Relaxed structures: P63/mmc LiNbO2(0001) on P4/mbm KAlF4(102)

8 cells of LiNbO2(0001) on 1 of KAlF4(102), with [01-10] along [010]; the film is strained by +0.9% and −0.7% in the plane and +0.1% along its normal. The learned potential PET-MAD placed the film on the substrate, for up to three pairs of terminations. DFT then relaxed up to 6 Å on each side of the interface, with the rest of the substrate held and the rest of the film rigid, and the same atoms of each slab alone.

The interface (14 Al, 56 F, 14 K, 32 Li, 32 Nb and 64 O atoms), relaxed in r2SCAN+rVV10:
212
Lattice="4.9816 0 0 0 11.6948 0 0 0 53.76" pbc="T T F"
F 2.506 7.703 6.815
K 2.587 10.364 7.313
F 0.122 9.859 7.82
F 1.316 5.594 8.062
Al 2.333 6.966 8.319
F 2.361 0.859 9.076
F 3.429 8.426 9.059
F 3.42 5.987 9.214
F 1.043 7.824 9.221
K 2.47 3.457 9.37
Al 4.943 9.347 9.484
F 1.48 10.289 9.892
F 3.952 10.823 9.9
F 0.035 3.102 10.48
Al 2.482 11.667 10.588
K 0.063 5.689 11.017
F 4.84 8.802 11.135
F 0.979 0.785 11.228
F 3.477 1.306 11.375
F 2.503 5.256 11.82
Al 0.008 2.124 11.961
K 2.466 8.057 12.033
F 2.602 10.762 12.11
F 1.539 2.98 12.492
F 4.016 3.459 12.777
F 0 7.34 13.115
Al 2.491 4.292 13.317
K 0 10.139 13.317
F 0 1.244 13.52
F 0.945 5.097 13.812
F 3.436 5.609 14.127
F 2.491 9.462 14.42
K 2.491 0.566 14.622
Al 0 6.414 14.622
F 2.491 3.366 14.824
F 1.546 7.219 15.117
F 4.037 7.731 15.431
F 0 11.584 15.724
K 0 2.688 15.926
Al 2.491 8.536 15.926
F 0 5.488 16.128
F 0.945 9.341 16.421
F 3.436 9.853 16.736
F 2.491 2.011 17.028
K 2.491 4.81 17.23
Al 0 10.658 17.23
F 2.491 7.61 17.432
F 1.546 11.463 17.725
F 4.037 0.28 18.04
F 0 4.133 18.332
Al 2.491 1.085 18.535
K 0 6.932 18.535
F 0 9.732 18.737
F 0.945 1.89 19.029
F 3.436 2.402 19.344
F 2.491 6.255 19.637
Al 0 3.207 19.839
K 2.491 9.054 19.839
F 2.493 0.139 20.039
F 1.536 4.038 20.353
F 4.039 4.542 20.652
F 0.082 8.42 20.958
K 0.006 11.18 20.994
Al 2.498 5.357 21.171
F 0.002 2.312 21.355
F 0.979 6.188 21.698
F 3.441 6.727 21.89
K 2.491 1.615 22.491
Al 4.968 7.522 22.479
F 2.391 10.733 22.571
F 2.52 4.38 22.669
F 1.463 8.408 23.104
F 4.914 0.551 23.232
F 4.003 8.921 23.193
K 0.019 3.969 23.678
F 4.872 6.527 23.917
Al 2.506 9.665 23.935
F 1.026 10.412 24.781
Al 0.003 0.309 24.934
F 3.563 10.867 25.004
F 1.471 1.124 25.25
F 3.961 1.69 25.306
F 2.714 8.541 25.274
K 0.279 7.967 25.9
Li 2.692 0.576 26.691
Li 2.924 3.235 26.823
Li 2.828 6.318 26.928
Li 2.831 9.333 26.919
O 4.452 0.453 27.82
O 2.027 1.946 27.842
O 2.036 4.855 27.778
O 4.451 6.346 27.85
O 2.018 7.792 27.837
O 2.008 10.723 27.825
O 4.46 3.411 27.864
O 4.444 9.257 27.89
Nb 1.152 0.483 29.127
Nb 1.157 3.403 29.121
Nb 1.149 6.322 29.143
Nb 3.666 1.938 29.159
Nb 3.661 4.86 29.162
Nb 3.651 7.792 29.199
Nb 1.148 9.261 29.163
Nb 3.654 10.725 29.173
O 4.491 0.485 30.478
O 1.984 1.945 30.462
O 4.495 3.402 30.476
O 1.982 4.86 30.463
O 4.486 6.319 30.491
O 1.976 7.785 30.489
O 4.483 9.259 30.504
O 1.979 10.725 30.477
Li 2.819 0.488 31.746
Li 0.346 1.945 31.741
Li 2.823 3.398 31.741
Li 0.343 4.857 31.747
Li 2.822 6.319 31.756
Li 0.347 7.787 31.762
Li 2.826 9.258 31.762
Li 0.342 10.721 31.753
O 1.179 0.48 33.025
O 3.67 1.942 33.025
O 1.179 3.404 33.025
O 3.67 4.866 33.025
O 1.179 6.328 33.025
O 3.67 7.79 33.025
O 1.179 9.252 33.025
O 3.67 10.713 33.025
Nb 4.497 0.479 34.349
Nb 2.006 1.941 34.349
Nb 4.497 3.403 34.349
Nb 2.006 4.865 34.349
Nb 4.497 6.327 34.349
Nb 2.006 7.788 34.349
Nb 4.497 9.25 34.349
Nb 2.006 10.712 34.349
O 1.178 0.478 35.673
O 3.669 1.94 35.673
O 1.178 3.402 35.673
O 3.669 4.864 35.673
O 1.178 6.326 35.673
O 3.669 7.787 35.673
O 1.178 9.249 35.673
O 3.669 10.711 35.673
Li 2.836 0.479 36.942
Li 0.346 1.941 36.942
Li 2.836 3.403 36.942
Li 0.346 4.864 36.942
Li 2.836 6.326 36.942
Li 0.346 7.788 36.942
Li 2.836 9.25 36.942
Li 0.346 10.712 36.942
O 4.494 0.478 38.213
O 2.003 1.94 38.213
O 4.494 3.402 38.213
O 2.003 4.864 38.213
O 4.494 6.325 38.213
O 2.003 7.787 38.213
O 4.494 9.249 38.213
O 2.003 10.711 38.213
Nb 1.177 0.478 39.535
Nb 3.668 1.939 39.535
Nb 1.177 3.401 39.535
Nb 3.668 4.863 39.535
Nb 1.177 6.325 39.535
Nb 3.668 7.787 39.535
Nb 1.177 9.249 39.535
Nb 3.668 10.71 39.535
O 4.494 0.479 40.858
O 2.003 1.941 40.858
O 4.494 3.402 40.858
O 2.003 4.864 40.858
O 4.494 6.326 40.858
O 2.003 7.788 40.858
O 4.494 9.25 40.858
O 2.003 10.712 40.858
Li 2.838 0.48 42.128
Li 0.363 1.94 42.124
Li 2.838 3.404 42.128
Li 0.363 4.864 42.124
Li 2.838 6.327 42.128
Li 0.363 7.787 42.124
Li 2.838 9.251 42.128
Li 0.363 10.711 42.124
O 1.2 0.483 43.394
O 3.66 1.945 43.361
O 1.2 3.407 43.394
O 3.66 4.868 43.361
O 1.2 6.33 43.394
O 3.66 7.792 43.361
O 1.2 9.254 43.394
O 3.66 10.716 43.361
Nb 4.492 0.48 44.675
Nb 2.026 1.943 44.732
Nb 4.492 3.404 44.675
Nb 2.026 4.867 44.732
Nb 4.492 6.327 44.675
Nb 2.026 7.79 44.732
Nb 4.492 9.251 44.675
Nb 2.026 10.714 44.732
O 3.697 1.941 45.984
O 3.697 4.865 45.984
O 3.697 7.789 45.984
O 3.697 10.712 45.984
O 1.156 0.48 46.057
O 1.156 3.404 46.057
O 1.156 6.327 46.057
O 1.156 9.251 46.057
Li 0.318 1.944 46.892
Li 0.318 4.868 46.892
Li 0.318 7.791 46.892
Li 0.318 10.715 46.892

The strained slab of P63/mmc LiNbO2(0001) alone (32 Li, 32 Nb and 64 O atoms), relaxed in r2SCAN+rVV10:
128
Lattice="4.9816 0 0 0 11.6948 0 0 0 33.6" pbc="T T F"
Li 2.836 0.487 6.798
Li 2.836 3.411 6.798
Li 2.836 6.335 6.798
Li 2.836 9.259 6.798
O 4.442 0.488 7.742
O 2.021 1.949 7.668
O 4.441 3.411 7.742
O 2.021 4.873 7.668
O 4.442 6.335 7.742
O 2.021 7.797 7.668
O 4.441 9.259 7.742
O 2.021 10.72 7.668
Nb 1.14 0.487 8.998
Nb 3.651 1.95 9.046
Nb 1.14 3.411 8.998
Nb 3.651 4.873 9.046
Nb 1.14 6.335 8.998
Nb 3.651 7.797 9.046
Nb 1.14 9.259 8.998
Nb 3.651 10.721 9.046
O 1.967 1.95 10.333
O 1.967 4.873 10.333
O 1.967 7.797 10.333
O 1.967 10.721 10.333
O 4.482 0.488 10.355
O 4.482 3.411 10.355
O 4.482 6.335 10.355
O 4.482 9.259 10.355
Li 2.808 0.489 11.62
Li 0.334 1.95 11.618
Li 2.81 3.413 11.62
Li 0.335 4.874 11.618
Li 2.808 6.337 11.62
Li 0.333 7.798 11.618
Li 2.808 9.261 11.62
Li 0.333 10.721 11.618
O 1.162 0.488 12.883
O 3.653 1.95 12.883
O 1.162 3.412 12.883
O 3.653 4.874 12.883
O 1.162 6.336 12.883
O 3.653 7.798 12.883
O 1.162 9.259 12.883
O 3.653 10.721 12.883
Nb 4.481 0.487 14.207
Nb 1.99 1.949 14.207
Nb 4.481 3.411 14.207
Nb 1.99 4.873 14.207
Nb 4.481 6.335 14.207
Nb 1.99 7.796 14.207
Nb 4.481 9.258 14.207
Nb 1.99 10.72 14.207
O 1.162 0.486 15.531
O 3.653 1.948 15.531
O 1.162 3.41 15.531
O 3.653 4.872 15.531
O 1.162 6.334 15.531
O 3.653 7.795 15.531
O 1.162 9.257 15.531
O 3.653 10.719 15.531
Li 2.82 0.487 16.8
Li 0.329 1.949 16.8
Li 2.82 3.41 16.8
Li 0.329 4.872 16.8
Li 2.82 6.334 16.8
Li 0.329 7.796 16.8
Li 2.82 9.258 16.8
Li 0.329 10.72 16.8
O 4.478 0.486 18.07
O 1.987 1.948 18.07
O 4.478 3.41 18.07
O 1.987 4.871 18.07
O 4.478 6.333 18.07
O 1.987 7.795 18.07
O 4.478 9.257 18.07
O 1.987 10.719 18.07
Nb 1.161 0.485 19.393
Nb 3.651 1.947 19.393
Nb 1.161 3.409 19.393
Nb 3.651 4.871 19.393
Nb 1.161 6.333 19.393
Nb 3.651 7.795 19.393
Nb 1.161 9.257 19.393
Nb 3.651 10.718 19.393
O 4.478 0.487 20.715
O 1.987 1.949 20.715
O 4.478 3.41 20.715
O 1.987 4.872 20.715
O 4.478 6.334 20.715
O 1.987 7.796 20.715
O 4.478 9.258 20.715
O 1.987 10.72 20.715
Li 2.822 0.488 21.986
Li 0.346 1.948 21.982
Li 2.822 3.411 21.986
Li 0.346 4.872 21.982
Li 2.822 6.335 21.986
Li 0.346 7.795 21.982
Li 2.822 9.259 21.986
Li 0.346 10.719 21.982
O 3.643 1.952 23.219
O 3.643 4.876 23.219
O 3.643 7.8 23.219
O 3.643 10.723 23.219
O 1.184 0.491 23.252
O 1.184 3.415 23.252
O 1.184 6.338 23.252
O 1.184 9.262 23.252
Nb 4.476 0.488 24.532
Nb 4.476 3.412 24.532
Nb 4.476 6.335 24.532
Nb 4.476 9.259 24.532
Nb 2.01 1.951 24.589
Nb 2.01 4.874 24.589
Nb 2.01 7.798 24.589
Nb 2.01 10.722 24.589
O 3.68 1.949 25.842
O 3.68 4.873 25.842
O 3.68 7.797 25.842
O 3.68 10.72 25.842
O 1.139 0.488 25.915
O 1.139 3.412 25.915
O 1.139 6.335 25.915
O 1.139 9.259 25.915
Li 0.301 1.952 26.75
Li 0.301 4.876 26.75
Li 0.301 7.799 26.75
Li 0.301 10.723 26.75

The interface (14 Al, 56 F, 14 K, 32 Li, 32 Nb and 64 O atoms), relaxed in r2SCAN+rVV10:
212
Lattice="4.9816 0 0 0 11.6948 0 0 0 53.76" pbc="T T F"
F 2.584 7.633 6.576
K 2.305 10.296 7.08
F 4.749 10.098 7.751
Al 2.58 7.006 8.144
F 3.921 5.923 8.179
F 1.109 8.141 8.544
F 2.591 0.802 8.936
F 1.634 5.787 8.905
F 3.484 8.248 9.12
K 2.535 3.392 9.308
Al 0.007 9.356 9.319
F 1.479 10.382 9.652
F 3.963 10.647 10.097
F 0.001 3.138 10.341
Al 2.493 11.66 10.473
K 4.926 5.773 10.716
F 0.202 8.6 10.883
F 0.99 0.874 10.97
F 3.482 1.282 11.286
F 2.484 5.254 11.655
Al 0.011 2.142 11.809
K 2.527 8.019 11.979
F 2.405 10.798 12.026
F 1.547 2.976 12.334
F 4.019 3.463 12.633
F 0 7.34 12.953
Al 2.491 4.292 13.155
K 0 10.139 13.155
F 0 1.244 13.357
F 0.945 5.097 13.65
F 3.436 5.609 13.964
F 2.491 9.462 14.257
K 2.491 0.566 14.459
Al 0 6.414 14.459
F 2.491 3.366 14.661
F 1.546 7.219 14.954
F 4.037 7.731 15.269
F 0 11.584 15.561
K 0 2.688 15.763
Al 2.491 8.536 15.763
F 0 5.488 15.966
F 0.945 9.341 16.258
F 3.436 9.853 16.573
F 2.491 2.011 16.866
K 2.491 4.81 17.068
Al 0 10.658 17.068
F 2.491 7.61 17.27
F 1.546 11.463 17.562
F 4.037 0.28 17.877
F 0 4.133 18.17
Al 2.491 1.085 18.372
K 0 6.932 18.372
F 0 9.732 18.574
F 0.945 1.89 18.867
F 3.436 2.402 19.181
F 2.491 6.255 19.474
Al 0 3.207 19.676
K 2.491 9.054 19.676
F 2.494 0.178 19.869
F 1.525 4.045 20.227
F 4.041 4.527 20.496
F 0.152 8.408 20.863
K 4.893 11.152 20.9
Al 2.514 5.374 21.027
F 0.006 2.239 21.162
F 1.017 6.185 21.671
F 3.507 6.697 21.753
F 2.219 10.375 21.837
K 2.484 1.733 22.166
Al 0.012 7.554 22.409
F 2.562 4.379 22.503
F 3.973 8.925 23.027
F 1.479 8.377 23.127
K 0.06 4.263 23.518
Al 2.492 9.845 23.486
F 3.552 11.331 23.609
F 4.612 1.802 23.792
F 4.815 6.706 23.924
F 0.957 10.819 23.951
Al 4.955 0.402 24.719
F 2.642 9.367 25.172
F 1.397 1.091 25.402
K 0.159 8.516 26.005
F 3.956 11.604 25.968
Li 2.582 1.137 26.991
Li 2.808 10.211 26.962
Li 2.659 4.074 27.179
Li 2.662 7.005 27.187
O 1.846 5.567 28.026
O 1.856 8.502 28.019
O 1.851 2.645 28.069
O 4.272 4.111 28.109
O 4.283 7.042 28.068
O 4.289 9.948 28.111
O 1.85 11.423 28.077
O 4.265 1.215 28.163
Nb 0.976 1.193 29.385
Nb 3.481 2.651 29.431
Nb 0.97 4.112 29.373
Nb 3.482 5.575 29.407
Nb 0.975 7.037 29.366
Nb 3.483 8.504 29.404
Nb 0.987 9.964 29.372
Nb 3.489 11.429 29.424
O 4.317 1.191 30.745
O 1.8 2.66 30.719
O 4.311 4.127 30.731
O 1.802 5.582 30.702
O 4.311 7.04 30.715
O 1.806 8.494 30.698
O 4.32 9.953 30.723
O 1.809 11.418 30.714
Li 2.646 1.194 31.997
Li 0.169 2.654 31.996
Li 2.641 4.117 31.993
Li 0.164 5.576 31.99
Li 2.642 7.039 31.989
Li 0.164 8.504 31.988
Li 2.645 9.967 31.993
Li 0.169 11.428 31.994
O 0.998 1.195 33.265
O 3.489 2.657 33.265
O 0.998 4.118 33.265
O 3.489 5.58 33.265
O 0.998 7.042 33.265
O 3.489 8.504 33.265
O 0.998 9.966 33.265
O 3.489 11.428 33.265
Nb 4.316 1.194 34.59
Nb 1.825 2.655 34.59
Nb 4.316 4.117 34.59
Nb 1.825 5.579 34.59
Nb 4.316 7.041 34.59
Nb 1.825 8.503 34.59
Nb 4.316 9.965 34.59
Nb 1.825 11.426 34.59
O 0.997 1.192 35.914
O 3.488 2.654 35.914
O 0.997 4.116 35.914
O 3.488 5.578 35.914
O 0.997 7.04 35.914
O 3.488 8.502 35.914
O 0.997 9.964 35.914
O 3.488 11.425 35.914
Li 2.655 1.193 37.183
Li 0.165 2.655 37.183
Li 2.655 4.117 37.183
Li 0.165 5.579 37.183
Li 2.655 7.04 37.183
Li 0.165 8.502 37.183
Li 2.655 9.964 37.183
Li 0.165 11.426 37.183
O 4.313 1.192 38.453
O 1.822 2.654 38.453
O 4.313 4.116 38.453
O 1.822 5.578 38.453
O 4.313 7.04 38.453
O 1.822 8.502 38.453
O 4.313 9.963 38.453
O 1.822 11.425 38.453
Nb 0.996 1.192 39.776
Nb 3.487 2.654 39.776
Nb 0.996 4.115 39.776
Nb 3.487 5.577 39.776
Nb 0.996 7.039 39.776
Nb 3.487 8.501 39.776
Nb 0.996 9.963 39.776
Nb 3.487 11.425 39.776
O 4.313 1.193 41.098
O 1.822 2.655 41.098
O 4.313 4.117 41.098
O 1.822 5.579 41.098
O 4.313 7.04 41.098
O 1.822 8.502 41.098
O 4.313 9.964 41.098
O 1.822 11.426 41.098
Li 2.657 1.194 42.369
Li 0.182 2.654 42.365
Li 2.657 4.118 42.369
Li 0.182 5.578 42.365
Li 2.657 7.041 42.369
Li 0.182 8.502 42.365
Li 2.657 9.965 42.369
Li 0.182 11.425 42.365
O 1.02 1.197 43.635
O 3.479 2.659 43.602
O 1.02 4.121 43.635
O 3.479 5.582 43.602
O 1.02 7.045 43.635
O 3.479 8.506 43.602
O 1.02 9.968 43.635
O 3.479 11.43 43.602
Nb 4.311 1.194 44.915
Nb 4.311 4.118 44.915
Nb 4.311 7.042 44.915
Nb 4.311 9.965 44.915
Nb 1.845 2.657 44.972
Nb 1.845 5.581 44.972
Nb 1.845 8.505 44.972
Nb 1.845 11.428 44.972
O 3.516 2.655 46.225
O 3.516 5.579 46.225
O 3.516 8.503 46.225
O 3.516 11.427 46.225
O 0.975 1.194 46.297
O 0.975 4.118 46.297
O 0.975 7.042 46.297
O 0.975 9.965 46.297
Li 0.137 2.658 47.133
Li 0.137 5.582 47.133
Li 0.137 8.506 47.133
Li 0.137 11.429 47.133
